Relaxed structures from a DFT study of the aqueous equilibrium [Ru(NH3)(H2O)5]³⁺ ⇌ [Ru(NH3)(OH)(H2O)4]²⁺ + H⁺

They can include metastable forms and fragments. Learned potentials proposed many of the starting structures.

A dissolved species (13 H, 1 N, 5 O and 1 Ru atoms, charge +3, doublet), relaxed in B3LYP-D4 in a continuum of water:
20
pbc="F F F"
Ru 0.081 0.064 0.062
N -1.708 1.08 -0.191
H -1.689 1.995 0.272
H -2.506 0.566 0.2
H -1.921 1.254 -1.18
O 0.112 -0.344 -1.938
O -0.956 -1.645 0.448
O 0.091 0.507 2.053
O 1.935 -0.933 0.36
O 1.132 1.775 -0.276
H -0.431 -2.444 0.634
H -0.723 0.348 2.564
H 0.922 2.299 -1.071
H 2.391 -1.217 -0.452
H -0.71 -0.646 -2.367
H 2.103 1.714 -0.212
H -1.679 -1.901 -0.154
H 0.838 0.167 2.579
H 0.833 -0.915 -2.259
H 1.885 -1.724 0.927

A dissolved species (13 H, 1 N, 5 O and 1 Ru atoms, charge +3, doublet), relaxed in B3LYP-D4 in a continuum of water:
20
pbc="F F F"
Ru -0.015 -0.115 0.031
N 1.676 1.09 0.173
H 1.895 1.558 -0.715
H 2.512 0.557 0.437
H 1.566 1.832 0.874
O 1.013 -1.73 0.715
O -1.101 1.457 -0.659
O -1.724 -1.387 -0.077
O -0.543 0.356 1.937
O 0.504 -0.643 -1.862
H 0.48 -2.462 1.076
H 1.784 -1.61 1.299
H -1.929 1.245 -1.129
H -0.666 2.184 -1.139
H -1.996 -1.632 -0.979
H -2.522 -1.026 0.347
H -0.298 1.224 2.305
H -1.462 0.172 2.207
H -0.181 -1.05 -2.423
H 1.006 -0.02 -2.419

A dissolved species (13 H, 1 N, 5 O and 1 Ru atoms, charge +3, doublet), relaxed in B3LYP-D4 in a continuum of water:
20
pbc="F F F"
Ru 0.036 0.002 0.095
N -1.835 -0.572 -0.602
H -2.477 0.224 -0.69
H -1.787 -1.018 -1.525
H -2.288 -1.246 0.026
O -0.369 1.943 -0.35
O 0.817 -0.309 -1.76
O 1.949 0.552 0.854
O 0.459 -1.92 0.594
O -0.691 0.332 1.97
H -0.824 2.162 -1.184
H 0.359 2.581 -0.232
H 1.714 0.034 -1.928
H 0.281 -0.121 -2.552
H 1.996 1.457 1.209
H 2.681 0.483 0.216
H 0.222 -2.636 -0.023
H 1.355 -2.103 0.931
H -1.535 -0.07 2.244
H -0.063 0.226 2.708

A dissolved species (13 H, 1 N, 5 O and 1 Ru atoms, charge +3, doublet), relaxed in B3LYP-D4 in a continuum of water:
20
pbc="F F F"
Ru 0.056 0.008 0.059
N -1.423 0.576 -1.29
H -2.145 1.156 -0.848
H -1.905 -0.228 -1.706
H -1.041 1.124 -2.069
O -0.604 -1.915 0.063
O 0.768 1.912 0.107
O -1.177 0.431 1.619
O 1.324 -0.431 -1.467
O 1.568 -0.507 1.473
H -1.137 -2.259 -0.677
H 1.212 -0.004 -2.336
H 2.412 -0.801 1.089
H -2.142 0.346 1.518
H 1.383 2.126 0.833
H 2.279 -0.451 -1.27
H 1.31 -1.205 2.101
H 0.152 2.661 0.014
H 0.048 -2.6 0.299
H -0.937 0.059 2.487

A dissolved species (13 H, 1 N, 5 O and 1 Ru atoms, charge +3, doublet), relaxed in B3LYP-D4 in a continuum of water:
20
pbc="F F F"
Ru -0.013 0.081 0.09
N -1.814 -0.608 -0.67
H -1.916 -1.623 -0.567
H -1.922 -0.396 -1.669
H -2.615 -0.18 -0.191
O -0.721 1.992 0.127
O 1.808 0.819 0.91
O 0.664 0.37 -1.81
O -0.69 -0.148 1.999
O 0.689 -1.831 0.109
H 2.383 1.29 0.282
H 1.591 0.656 -1.909
H -1.114 -0.992 2.24
H 0.541 -2.395 -0.672
H -1.173 2.336 -0.665
H 1.613 -1.959 0.391
H -0.069 0.082 2.714
H 0.499 -0.32 -2.478
H 2.371 0.144 1.329
H -0.11 2.684 0.44

A dissolved species (13 H, 1 N, 5 O and 1 Ru atoms, charge +3, doublet), relaxed in B3LYP-D4 in a continuum of water:
20
pbc="F F F"
Ru 0.058 0.022 0.086
N -0.393 -1.815 -0.774
H -1.256 -2.219 -0.392
H 0.35 -2.505 -0.616
H -0.521 -1.75 -1.79
O -0.425 0.966 -1.65
O 0.551 -0.877 1.847
O -1.85 0.202 0.76
O 0.575 1.881 0.996
O 1.984 -0.138 -0.538
H 2.169 -0.469 -1.437
H -2.587 -0.105 0.2
H -0.581 1.927 -1.598
H 0.83 -1.81 1.849
H -0.021 2.159 1.714
H 2.565 0.629 -0.381
H -1.112 0.591 -2.233
H 0.615 2.637 0.384
H -2.106 1.064 1.137
H 1.155 -0.389 2.436

A dissolved species (13 H, 1 N, 5 O and 1 Ru atoms, charge +3, doublet), relaxed in B3LYP-D4 in a continuum of water:
20
pbc="F F F"
Ru -0.049 0.066 0.003
N 0.659 -1.836 0.463
H 1.356 -1.816 1.216
H 1.106 -2.293 -0.34
H -0.092 -2.462 0.775
O 0.792 -0.015 -1.845
O -0.91 0.219 1.837
O 1.633 0.913 0.769
O -1.752 -0.722 -0.778
O -0.835 2.003 -0.428
H 0.972 0.837 -2.284
H 1.551 -0.601 -2.018
H -1.198 -0.58 2.315
H -1.606 0.893 1.94
H 1.831 1.829 0.503
H 2.473 0.419 0.77
H -2.529 -0.136 -0.83
H -2.065 -1.603 -0.501
H -0.246 2.746 -0.209
H -1.091 2.137 -1.358

A dissolved species with 12 outer waters (37 H, 1 N, 17 O and 1 Ru atoms, charge +3, doublet), relaxed in B3LYP-D4 in a continuum of water:
56
pbc="F F F"
Ru -0.444 0.433 0.729
N -2.103 -0.182 -0.375
H -2.613 -0.926 0.116
H -2.771 0.579 -0.53
H -1.855 -0.544 -1.299
O -1.194 2.337 0.812
O 0.575 0.985 -0.942
O 1.231 1.044 1.934
O 0.344 -1.444 0.63
O -1.454 -0.048 2.43
H -1.639 2.64 -0.04
H -0.48 2.991 1.044
H 1.482 0.605 -1.125
H 0.076 1.058 -1.807
H 1.396 2.014 1.823
H 2.045 0.538 1.685
H 0.217 -1.927 -0.253
H 1.314 -1.446 0.84
H -2.124 -0.785 2.347
H -0.87 -0.198 3.228
O 1.003 3.686 1.533
H 0.986 4.297 2.316
H 1.493 4.149 0.836
O 2.948 -0.07 -1.498
H 3.597 0.508 -1.928
H 2.838 -0.857 -2.088
O -0.691 -5.245 -1.38
H -1.647 -5.391 -1.46
H -0.463 -5.606 -0.508
O -2.354 2.905 -1.475
H -1.873 2.372 -2.151
H -2.309 3.823 -1.783
O 0.025 -2.622 -1.666
H -0.227 -3.573 -1.559
H 0.899 -2.616 -2.122
O -3.211 -1.95 1.889
H -2.91 -2.855 2.07
H -4.086 -1.887 2.303
O 0.355 -0.078 4.345
H 0.803 -0.917 4.535
H 0.916 0.369 3.676
O 2.461 -2.335 -2.943
H 2.378 -2.238 -3.906
H 3.12 -3.036 -2.816
O -1.505 -1.333 -3.554
H -1.004 -1.864 -2.885
H -2.428 -1.617 -3.475
O 0.93 5.345 3.678
H 0.034 5.439 4.041
H 1.461 5.023 4.425
O -0.874 1.243 -3.128
H -0.438 1.604 -3.914
H -1.162 0.32 -3.363
O 2.932 -0.839 1.08
H 3.17 -0.602 0.151
H 3.699 -1.277 1.476

A dissolved species (12 H, 1 N, 5 O and 1 Ru atoms, charge +2, doublet), relaxed in B3LYP-D4 in a continuum of water:
19
pbc="F F F"
Ru 0.025 -0.009 0.135
N -0.899 1.82 -0.223
H -0.728 2.469 0.553
H -1.916 1.743 -0.327
H -0.555 2.281 -1.072
O 1.525 0.449 -1.212
O -1.022 -0.918 -1.484
O 0.946 -1.902 0.566
O 0.937 0.848 1.591
O -1.553 -0.616 1.326
H 2.367 -0.017 -1.058
H 1.474 0.217 2.099
H 1.841 -1.84 0.941
H -0.657 -1.753 -1.823
H -1.997 0.06 1.868
H 1.029 -2.491 -0.203
H 1.752 1.387 -1.34
H -1.348 -1.358 1.923
H -1.221 -0.37 -2.261

A dissolved species (12 H, 1 N, 5 O and 1 Ru atoms, charge +2, doublet), relaxed in B3LYP-D4 in a continuum of water:
19
pbc="F F F"
Ru -0.227 0.02 -0.073
N 0.142 -1.975 -0.488
H 0.415 -2.135 -1.463
H 0.905 -2.329 0.1
H -0.675 -2.565 -0.3
O 0.785 0.535 -1.846
O -1.892 -0.042 -1.016
O 1.585 0.036 1.037
O -0.499 2.064 0.405
O -1.268 -0.54 1.671
H 1.723 0.277 -1.866
H 0.773 1.488 -2.039
H -1.757 0.002 -1.978
H 1.545 0.324 1.964
H 2.35 0.484 0.638
H -0.588 2.276 1.351
H 0.167 2.676 0.049
H -1.28 0.148 2.36
H -2.204 -0.745 1.496

A dissolved species (12 H, 1 N, 5 O and 1 Ru atoms, charge +2, doublet), relaxed in B3LYP-D4 in a continuum of water:
19
pbc="F F F"
Ru 0.141 -0.178 -0.116
N -1.377 -1.414 0.556
H -1.719 -2.045 -0.176
H -2.184 -0.868 0.879
H -1.073 -1.997 1.343
O 0.961 -1.625 -1.064
O -0.971 0.332 -1.832
O 1.254 -0.774 1.569
O -0.763 1.39 0.997
O 1.652 1.177 -0.718
H -0.321 1.676 1.814
H 0.698 -1.619 -2.001
H 1.355 1.965 -1.206
H -1.907 0.545 -1.673
H 1.598 -0.04 2.108
H 2.238 1.498 -0.01
H -1.001 2.198 0.51
H -0.612 1.093 -2.32
H 2.03 -1.314 1.338

A dissolved species (12 H, 1 N, 5 O and 1 Ru atoms, charge +2, doublet), relaxed in B3LYP-D4 in a continuum of water:
19
pbc="F F F"
Ru 0.163 0.093 0.169
N -0.936 1.824 -0.119
H -1.236 2.246 0.765
H -1.784 1.635 -0.664
H -0.401 2.533 -0.631
O 1.568 0.846 -1.207
O -0.949 -0.774 -1.42
O 1.233 -1.723 0.36
O 1.187 0.928 1.554
O -1.232 -0.594 1.591
H 1.818 0.217 -1.905
H 0.835 0.703 2.433
H 1.78 -1.977 -0.403
H -1.413 -1.61 -1.24
H -1.084 -1.514 1.874
H 0.712 -2.509 0.598
H 2.403 1.114 -0.784
H -2.162 -0.556 1.307
H -0.501 -0.883 -2.276

A dissolved species (12 H, 1 N, 5 O and 1 Ru atoms, charge +2, doublet), relaxed in B3LYP-D4 in a continuum of water:
19
pbc="F F F"
Ru -0.11 0.077 -0.009
N 0.587 0.221 1.944
H 1.609 0.29 1.999
H 0.211 1.058 2.403
H 0.32 -0.581 2.525
O -1.872 -0.797 0.629
O 1.715 0.754 -0.715
O -0.792 1.86 0.197
O 0.655 -1.902 -0.183
O -0.888 -0.067 -2.006
H -2.237 -0.506 1.484
H -2.603 -0.75 -0.013
H 2.197 1.397 -0.165
H 1.689 1.128 -1.613
H -1.364 2.11 -0.547
H 1.523 -2.094 0.212
H 0.665 -2.293 -1.073
H -0.907 0.777 -2.49
H -0.398 -0.682 -2.579

A dissolved species (12 H, 1 N, 5 O and 1 Ru atoms, charge +2, doublet), relaxed in B3LYP-D4 in a continuum of water:
19
pbc="F F F"
Ru 0.094 0.043 0.102
N -0.121 0.515 -1.904
H -0.913 1.14 -2.091
H -0.272 -0.332 -2.464
H 0.716 0.972 -2.28
O 0.962 1.71 0.465
O 0.243 -0.574 2.129
O 1.973 -0.821 -0.281
O -0.788 -1.846 -0.321
O -1.815 0.823 0.515
H 0.364 2.467 0.337
H 1.147 -0.696 2.465
H -0.208 -0.002 2.774
H 2.652 -0.166 -0.523
H 2.345 -1.308 0.476
H -1.753 -1.916 -0.231
H -0.409 -2.624 0.122
H -2.413 0.924 -0.245
H -1.803 1.691 0.956

A dissolved species (12 H, 1 N, 5 O and 1 Ru atoms, charge +2, doublet), relaxed in B3LYP-D4 in a continuum of water:
19
pbc="F F F"
Ru 0.068 0.046 -0.064
N -1.615 -0.006 -1.269
H -2.458 -0.219 -0.726
H -1.537 -0.722 -1.999
H -1.783 0.89 -1.739
O 0.988 1.149 -1.332
O 1.718 -0.014 1.264
O 0.753 -1.63 -1.143
O -0.962 -1.234 1.285
O -0.692 1.698 0.988
H 2.539 -0.378 0.89
H -0.126 2.005 1.718
H 1.418 -1.39 -1.813
H 1.128 2.046 -0.983
H -0.85 -2.193 1.175
H -0.875 -1.048 2.235
H 1.963 0.833 1.675
H -0.848 2.483 0.433
H 1.172 -2.315 -0.594

A dissolved species (12 H, 1 N, 5 O and 1 Ru atoms, charge +2, doublet), relaxed in B3LYP-D4 in a continuum of water:
19
pbc="F F F"
Ru 0.152 0.01 -0.2
N -1.542 -0.7 -1.154
H -2.018 0.041 -1.679
H -1.329 -1.453 -1.816
H -2.22 -1.077 -0.483
O -1.028 0.207 1.555
O 1.812 0.781 0.864
O 0.729 -1.939 0.356
O 1.17 -0.133 -1.815
O -0.42 1.935 -0.83
H 1.718 -0.936 -1.809
H 0.14 2.274 -1.551
H 1.407 -1.969 1.054
H 1.725 1.698 1.178
H -0.689 -0.198 2.371
H 2.119 0.26 1.626
H -0.39 2.614 -0.134
H -1.344 1.095 1.793
H 0.007 -2.509 0.674

A dissolved species with 12 outer waters (36 H, 1 N, 17 O and 1 Ru atoms, charge +2, doublet), relaxed in B3LYP-D4 in a continuum of water:
55
pbc="F F F"
Ru 0.294 1.286 0.279
N -0.805 3.029 -0.042
H -1.354 3.289 0.783
H -1.47 2.922 -0.818
H -0.204 3.827 -0.267
O 1.971 2.152 -0.657
O -0.289 0.529 -1.613
O 1.393 -0.464 0.565
O 0.925 1.981 1.997
O -1.425 0.528 1.234
H 2.254 1.619 -1.44
H 0.182 2.269 2.566
H 2.156 -0.636 -0.042
H -0.795 -0.34 -1.571
H -1.284 -0.283 1.795
H 0.854 -1.306 0.557
H 2.728 2.207 -0.015
H -2.217 0.376 0.65
H 0.512 0.384 -2.179
O -1.735 -1.662 -1.364
H -1.973 -2.173 -2.177
H -2.551 -1.208 -1.058
O 1.292 -0.108 3.778
H 1.262 0.616 3.105
H 2.118 -0.582 3.601
O 2.182 -3.814 -0.576
H 1.342 -3.51 -0.16
H 1.91 -4.36 -1.33
O -1.631 2.49 3.231
H -1.776 1.758 2.595
H -1.775 2.097 4.105
O -2.59 1.969 -2.286
H -1.749 1.475 -2.381
H -2.935 2.09 -3.183
O 3.521 2.42 1.514
H 4.03 1.641 1.788
H 2.626 2.305 1.923
O -0.089 -2.685 0.538
H -0.466 -2.499 1.426
H -0.77 -2.399 -0.12
O 2.163 0.413 -2.721
H 2.665 -0.333 -2.311
H 2.478 0.509 -3.632
O -0.857 -1.5 2.891
H -1.479 -1.684 3.61
H -0.064 -1.065 3.306
O -3.502 0.207 -0.421
H -3.368 0.893 -1.121
H -4.412 0.299 -0.103
O 3.306 -1.416 -1.117
H 2.981 -2.347 -0.992
H 4.246 -1.416 -0.881
O -2.271 -3.098 -3.628
H -2.951 -2.703 -4.196
H -2.604 -3.989 -3.435
